Relaxed surfaces of La3Y3O14N2 (P-1)

Miller indices refer to the conventional cell with roughly a = 13.5 Å, b = 13.5 Å, c = 3.9 Å, alpha = 90.0°, beta = 90.0°, gamma = 111.4°. A slab's termination, or an adsorbate's site, needn't be the most stable one. Unless it was free, the lattice is the bulk crystal's, which may come from another functional.

A (-221) slab (24 La, 16 N, 112 O and 24 Y atoms), relaxed in r2SCAN with the first 74 atoms held:
176
Lattice="15.5136 0 0 -7.6684 13.5871 0 0 0 27.9498" pbc="T T F"
O 7.819 1.2 11.649
O -2.049 11.381 11.637
O 2.252 11.428 11.621
O 7.746 6.578 11.685
O 8.755 4.655 11.766
O 6.571 4.756 11.849
N 7.696 5.373 11.776
N 5.089 9.436 11.775
O -4.421 8.051 11.957
La 5.808 2.098 12.256
La 9.81 2.111 12.287
Y 3.848 5.601 12.317
Y 11.85 5.622 12.317
Y 0.087 5.678 12.379
La -1.723 9.061 12.376
La 1.933 9.058 12.369
Y 0.123 12.441 12.365
Y -3.638 12.517 12.428
Y 3.874 12.497 12.427
La 2.07 2.433 12.488
La 13.582 2.42 12.457
O 4.632 10.067 12.787
O -6.361 13.362 12.896
N -4.879 8.683 12.969
N 8.028 12.745 12.968
O 6.969 13.464 12.978
O 0.06 3.332 13.096
O -2.042 6.69 13.123
O 2.259 6.737 13.107
O 7.978 11.541 13.059
O 5.753 0.023 13.202
O 9.893 0.049 13.238
O -4.4 9.843 13.204
O 0.108 10.263 13.23
O 4.13 3.6 13.301
O 11.495 3.635 13.313
O 9.829 8.173 13.719
O 5.903 7.681 14.231
O 4.237 12.22 14.637
O -3.912 12.254 14.648
O 2.134 2.244 14.748
O 13.508 2.219 14.712
O 0.111 5.592 14.72
O 4.618 6.011 14.746
O -2.04 9.117 14.843
O 2.26 9.164 14.827
O 7.754 4.314 14.89
O 0.158 12.523 14.854
O 8.763 2.391 14.971
N 7.704 3.109 14.982
N 5.097 7.172 14.98
O 6.579 2.492 15.054
O 11.101 5.787 15.162
Y 3.857 3.337 15.522
Y 11.858 3.358 15.523
La -1.852 13.421 15.462
La 2.15 13.434 15.492
Y 0.095 3.414 15.585
La -1.714 6.797 15.581
La 1.941 6.794 15.574
Y 0.132 10.177 15.571
Y 3.882 10.233 15.633
Y -3.63 10.253 15.633
La 2.079 0.169 15.693
La 13.59 0.156 15.663
O 4.64 7.803 15.993
O 9.161 11.099 16.101
N 10.643 6.419 16.175
N 8.036 10.481 16.174
O 6.977 11.2 16.184
O 0.068 1.068 16.301
O -2.034 4.426 16.328
O 2.267 4.473 16.313
O 7.986 9.277 16.265
O 7.779 8.365 7.977
O 5.984 7.133 8.115
O 6.193 11.43 8.137
O -2.004 6.921 8.218
N 7.255 7.3 8.185
O 3.942 3.33 8.304
O 7.826 3.288 8.335
O 2.13 6.942 8.253
O 11.746 3.203 8.373
O -4.144 10.289 8.401
O 4.352 10.298 8.401
O 9.705 0.097 8.543
O 7.929 6.254 8.474
O 0.079 10.085 8.534
O 5.762 0.088 8.579
N 5.085 11.33 8.595
La 5.866 4.383 8.841
La 9.793 4.274 8.871
O -0.766 2.331 8.982
La -2.004 4.812 9.105
La 2.152 4.83 9.129
Y 3.79 7.878 9.122
Y 11.383 1.184 9.19
Y 4.195 1.337 9.194
O 1.393 2.138 9.177
Y -3.574 7.897 9.153
La 1.893 11.325 9.234
La -1.687 11.353 9.244
Y 7.786 1.086 9.346
Y 0.128 7.92 9.278
O 4.554 12.271 9.297
N -4.738 10.628 9.485
N 0.229 1.957 9.634
O 0.061 5.593 9.807
O -4.536 11.79 9.937
O 5.829 2.436 10.045
O 11.445 5.93 10.039
O -2.092 8.982 10.044
O 2.261 8.999 10.019
O 9.792 2.379 10.065
O 4.149 5.91 10.07
O -5.423 9.801 10.076
O 0.095 12.475 10.146
O 0.084 1.427 10.756
O 5.859 9.975 11.002
O 3.774 0.902 11.365
O 11.872 0.872 11.376
O -2.041 4.474 11.422
O 2.147 4.49 11.46
O 0.101 7.824 11.518
O 4.648 8.264 11.558
O 11.084 7.591 16.391
O 0.118 8.03 16.431
O -1.929 11.364 16.49
O 2.259 11.38 16.527
O 4.113 1.365 16.584
O 11.528 1.395 16.573
O 9.873 5.88 16.948
O 7.803 0.84 17.194
O 0.123 3.38 17.803
O 5.642 6.053 17.874
O -2.042 6.855 17.931
O 2.31 6.872 17.906
O -3.93 9.945 17.88
O 4.287 9.925 17.911
O -5.61 13.418 17.905
O 5.94 13.476 17.885
O 4.755 4.064 18.013
O 0.157 10.261 18.143
N 7.658 0.31 18.316
N 4.956 5.226 18.465
Y 0.101 1.181 18.604
O 11.178 3.583 18.652
La -1.674 4.53 18.716
La 1.905 4.502 18.706
Y 0.09 7.934 18.672
O 6.494 0.129 18.773
Y 3.692 0.93 18.755
Y 12.017 1.083 18.76
Y -3.572 7.976 18.828
Y 3.792 7.958 18.797
La -1.934 11.024 18.821
La 2.223 11.042 18.845
O 0.985 13.523 18.968
La -5.647 11.471 19.109
La 5.939 11.581 19.078
O 2.125 2.179 19.371
O 13.695 2.17 19.407
N 10.647 4.525 19.355
O 0.139 5.77 19.416
O 4.362 5.565 19.549
O 11.38 5.556 19.549
O 7.803 9.601 19.476
O -3.723 12.524 19.646
O 7.906 12.566 19.615
O 3.986 12.651 19.577
O -1.912 8.912 19.696
O 2.223 8.933 19.731
O 9.539 4.424 19.813
N 8.477 8.555 19.764
O 9.748 8.721 19.835
O 7.953 7.49 19.972
